Relaxed structures from a DFT study of HfF4 adsorbed on Mo(110), with half a layer of O in threefold hollows (2×1)

They can include metastable forms and reference structures, such as a clean host or a free molecule. Learned potentials proposed many of the starting structures, and made any amorphous part.

A slab (F4HfMo64O8), relaxed in r2SCAN+rVV10 with the first 32 atoms held:
77
Lattice="10.8912 0 0 -3.6304 10.2683 0 0 0 29" pbc="T T F"
Mo 0.908 1.284 5
Mo 3.63 1.284 5
Mo 6.353 1.284 5
Mo 9.076 1.284 5
Mo 0 3.851 5
Mo 2.723 3.851 5
Mo 5.446 3.851 5
Mo 8.168 3.851 5
Mo -0.908 6.418 5
Mo 1.815 6.418 5
Mo 4.538 6.418 5
Mo 7.261 6.418 5
Mo -1.815 8.985 5
Mo 0.908 8.985 5
Mo 3.63 8.985 5
Mo 6.353 8.985 5
Mo 0 0 7.223
Mo 2.723 0 7.223
Mo 5.446 0 7.223
Mo 8.168 0 7.223
Mo -0.908 2.567 7.223
Mo 1.815 2.567 7.223
Mo 4.538 2.567 7.223
Mo 7.261 2.567 7.223
Mo -1.815 5.134 7.223
Mo 0.908 5.134 7.223
Mo 3.63 5.134 7.223
Mo 6.353 5.134 7.223
Mo -2.723 7.701 7.223
Mo 0 7.701 7.223
Mo 2.723 7.701 7.223
Mo 5.446 7.701 7.223
Mo 3.618 1.297 9.441
Mo 9.055 1.295 9.427
Mo 2.716 3.871 9.444
Mo 8.151 3.861 9.417
Mo 1.798 6.432 9.423
Mo 7.25 6.439 9.418
Mo 0.894 9.001 9.438
Mo 6.335 9.005 9.425
Mo 0.907 1.288 9.481
Mo 6.336 1.298 9.496
Mo -0.01 3.859 9.469
Mo 5.43 3.86 9.505
Mo -0.915 6.427 9.48
Mo 4.533 6.434 9.486
Mo -1.819 8.993 9.483
Mo 3.625 8.992 9.486
Mo 5.331 0.118 11.642
Mo 10.773 0.061 11.629
Mo 9.848 2.651 11.621
Mo 6.389 5.127 11.633
Mo 8.965 5.213 11.631
Mo 2.625 7.733 11.636
Mo 8.06 7.79 11.628
Mo 1.798 2.516 11.653
Mo 7.299 2.544 11.692
Mo 4.428 2.608 11.699
Mo 0.893 5.102 11.672
Mo 3.456 5.213 11.658
Mo 0.028 7.674 11.697
Mo 5.465 7.666 11.695
Mo -0.893 10.239 11.699
Mo 4.552 10.223 11.701
O 1.286 0.902 12.798
O 6.775 0.92 12.813
O 0.403 3.471 12.785
O -0.517 6.055 12.803
O -1.42 8.613 12.802
O 4.02 8.599 12.808
O 5.949 3.519 12.895
O 5.021 6.01 12.9
F 3.559 3.875 13.473
Hf 5.222 4.632 14.678
F 6.983 5.343 14.871
F 4.057 5.775 15.641
F 5.238 3.049 15.715

A slab (F4HfMo64O8), relaxed in r2SCAN+rVV10 with the first 32 atoms held:
77
Lattice="10.8912 0 0 -3.6304 10.2683 0 0 0 29" pbc="T T F"
Mo 0.908 1.284 5
Mo 3.63 1.284 5
Mo 6.353 1.284 5
Mo 9.076 1.284 5
Mo 0 3.851 5
Mo 2.723 3.851 5
Mo 5.446 3.851 5
Mo 8.168 3.851 5
Mo -0.908 6.418 5
Mo 1.815 6.418 5
Mo 4.538 6.418 5
Mo 7.261 6.418 5
Mo -1.815 8.985 5
Mo 0.908 8.985 5
Mo 3.63 8.985 5
Mo 6.353 8.985 5
Mo 0 0 7.223
Mo 2.723 0 7.223
Mo 5.446 0 7.223
Mo 8.168 0 7.223
Mo -0.908 2.567 7.223
Mo 1.815 2.567 7.223
Mo 4.538 2.567 7.223
Mo 7.261 2.567 7.223
Mo -1.815 5.134 7.223
Mo 0.908 5.134 7.223
Mo 3.63 5.134 7.223
Mo 6.353 5.134 7.223
Mo -2.723 7.701 7.223
Mo 0 7.701 7.223
Mo 2.723 7.701 7.223
Mo 5.446 7.701 7.223
Mo 3.607 1.296 9.426
Mo 9.062 1.308 9.444
Mo 2.712 3.866 9.427
Mo 8.163 3.857 9.437
Mo 1.798 6.443 9.416
Mo 7.246 6.431 9.431
Mo 0.883 9.003 9.429
Mo 6.33 8.988 9.421
Mo 0.896 1.3 9.489
Mo 6.341 1.295 9.485
Mo 0.002 3.855 9.498
Mo 5.443 3.857 9.485
Mo -0.914 6.428 9.481
Mo 4.533 6.424 9.48
Mo -1.824 8.995 9.489
Mo 3.627 8.995 9.481
Mo 10.752 0.029 11.599
Mo 5.315 0.081 11.63
Mo 4.442 2.642 11.633
Mo 3.534 5.244 11.612
Mo 8.978 5.189 11.624
Mo 2.607 7.774 11.627
Mo 8.058 7.778 11.638
Mo 7.274 2.523 11.697
Mo 1.882 2.591 11.682
Mo 9.814 2.59 11.735
Mo 0.934 5.134 11.672
Mo 6.384 5.098 11.698
Mo 0.01 7.681 11.696
Mo 5.464 7.665 11.694
Mo -0.908 10.249 11.696
Mo 4.538 10.217 11.684
O 1.251 0.918 12.848
O 6.744 0.898 12.805
O 5.852 3.482 12.811
O 4.948 6.044 12.806
O -0.499 6.053 12.797
O -1.421 8.628 12.81
O 4.015 8.599 12.803
O 0.483 3.539 12.867
F 9.854 1.869 13.91
F 2.673 2.692 14.022
Hf 0.828 2.225 14.645
F 1.05 0.728 15.779
F 0.503 3.631 15.866

A slab (F4HfMo64O8), relaxed in rev-vdW-DF2 with the first 32 atoms held:
77
Lattice="10.9054 0 0 -3.6351 10.2817 0 0 0 29.0377" pbc="T T F"
Mo 0.909 1.286 5.007
Mo 3.635 1.286 5.007
Mo 6.361 1.286 5.007
Mo 9.088 1.286 5.007
Mo 0 3.856 5.007
Mo 2.727 3.856 5.007
Mo 5.453 3.856 5.007
Mo 8.179 3.856 5.007
Mo -0.909 6.426 5.007
Mo 1.817 6.426 5.007
Mo 4.544 6.426 5.007
Mo 7.27 6.426 5.007
Mo -1.817 8.997 5.007
Mo 0.909 8.997 5.007
Mo 3.635 8.997 5.007
Mo 6.361 8.997 5.007
Mo 0 0 7.232
Mo 2.727 0 7.232
Mo 5.453 0 7.232
Mo 8.179 0 7.232
Mo -0.909 2.57 7.232
Mo 1.817 2.57 7.232
Mo 4.544 2.57 7.232
Mo 7.27 2.57 7.232
Mo -1.817 5.141 7.232
Mo 0.909 5.141 7.232
Mo 3.635 5.141 7.232
Mo 6.361 5.141 7.232
Mo -2.727 7.711 7.232
Mo 0 7.711 7.232
Mo 2.727 7.711 7.232
Mo 5.453 7.711 7.232
Mo 9.065 1.297 9.434
Mo 2.72 3.862 9.448
Mo 8.168 3.877 9.429
Mo 1.802 6.439 9.443
Mo 7.252 6.453 9.429
Mo 0.886 9.001 9.435
Mo 6.334 9.015 9.442
Mo 0.897 1.293 9.494
Mo 3.621 1.311 9.457
Mo 6.349 1.303 9.503
Mo -0.006 3.861 9.496
Mo 5.447 3.864 9.504
Mo -0.915 6.433 9.494
Mo 4.535 6.435 9.495
Mo -1.822 9.006 9.494
Mo 3.623 9.007 9.504
Mo 5.32 0.039 11.622
Mo 10.768 0.086 11.644
Mo 9.877 2.657 11.649
Mo 3.534 5.197 11.642
Mo 8.985 5.242 11.632
Mo 8.058 7.792 11.642
Mo 1.812 2.533 11.7
Mo 7.298 2.575 11.657
Mo 0.93 5.112 11.707
Mo 6.38 5.138 11.683
Mo 0.011 7.68 11.706
Mo 5.453 7.693 11.708
Mo 2.613 7.794 11.654
Mo -0.915 10.237 11.694
Mo 4.54 10.271 11.717
Mo 4.372 2.602 11.756
O 1.3 0.902 12.823
O 0.404 3.487 12.828
O -0.502 6.055 12.827
O 4.954 6.059 12.822
O -1.429 8.614 12.825
O 4.032 8.64 12.836
O 6.732 0.943 12.883
O 5.969 3.538 12.9
F 4.376 1.867 13.862
F 8.109 2.705 14.396
Hf 6.236 2.236 14.735
F 6.313 0.675 15.821
F 5.7 3.601 15.945

A slab (F4HfMo64O8), relaxed in vdW-DF2 with the first 32 atoms held:
77
Lattice="11.1831 0 0 -3.7277 10.5435 0 0 0 29.7772" pbc="T T F"
Mo 0.932 1.318 5.134
Mo 3.727 1.318 5.134
Mo 6.523 1.318 5.134
Mo 9.319 1.318 5.134
Mo 0 3.954 5.134
Mo 2.796 3.954 5.134
Mo 5.592 3.954 5.134
Mo 8.387 3.954 5.134
Mo -0.932 6.59 5.134
Mo 1.864 6.59 5.134
Mo 4.66 6.59 5.134
Mo 7.456 6.59 5.134
Mo -1.864 9.226 5.134
Mo 0.932 9.226 5.134
Mo 3.727 9.226 5.134
Mo 6.523 9.226 5.134
Mo 0 0 7.417
Mo 2.796 0 7.417
Mo 5.592 0 7.417
Mo 8.387 0 7.417
Mo -0.932 2.636 7.417
Mo 1.864 2.636 7.417
Mo 4.66 2.636 7.417
Mo 7.456 2.636 7.417
Mo -1.864 5.272 7.417
Mo 0.932 5.272 7.417
Mo 3.727 5.272 7.417
Mo 6.523 5.272 7.417
Mo -2.796 7.907 7.417
Mo 0 7.907 7.417
Mo 2.796 7.907 7.417
Mo 5.592 7.907 7.417
Mo 0.924 1.326 9.734
Mo 3.717 1.348 9.704
Mo 6.515 1.335 9.748
Mo 9.297 1.329 9.672
Mo -0.003 3.959 9.737
Mo 2.789 3.961 9.686
Mo 8.377 3.979 9.667
Mo -0.934 6.596 9.738
Mo 1.849 6.604 9.686
Mo 4.656 6.599 9.74
Mo 7.435 6.617 9.671
Mo -1.863 9.236 9.737
Mo 0.908 9.231 9.676
Mo 3.719 9.236 9.748
Mo 6.494 9.245 9.685
Mo 5.589 3.965 9.75
Mo 5.445 0.023 11.93
Mo 11.021 0.085 11.941
Mo 7.502 2.624 11.945
Mo 10.112 2.719 11.943
Mo 3.611 5.311 11.944
Mo 9.199 5.375 11.931
Mo 8.245 7.98 11.941
Mo 1.873 2.581 12.001
Mo 0.975 5.227 12.01
Mo 6.563 5.25 11.994
Mo 0.03 7.859 12.011
Mo 5.611 7.87 12.016
Mo 2.662 7.998 11.954
Mo -0.916 10.479 11.996
Mo 4.675 10.523 12.028
Mo 4.455 2.679 12.056
O 1.33 0.906 13.113
O 0.41 3.56 13.121
O -0.516 6.193 13.124
O 5.073 6.193 13.121
O -1.474 8.817 13.119
O 4.136 8.848 13.136
O 6.891 0.971 13.194
O 6.157 3.604 13.223
F 4.471 1.926 14.198
F 8.282 2.723 14.893
Hf 6.363 2.276 15.103
F 6.369 0.672 16.183
F 5.777 3.652 16.326
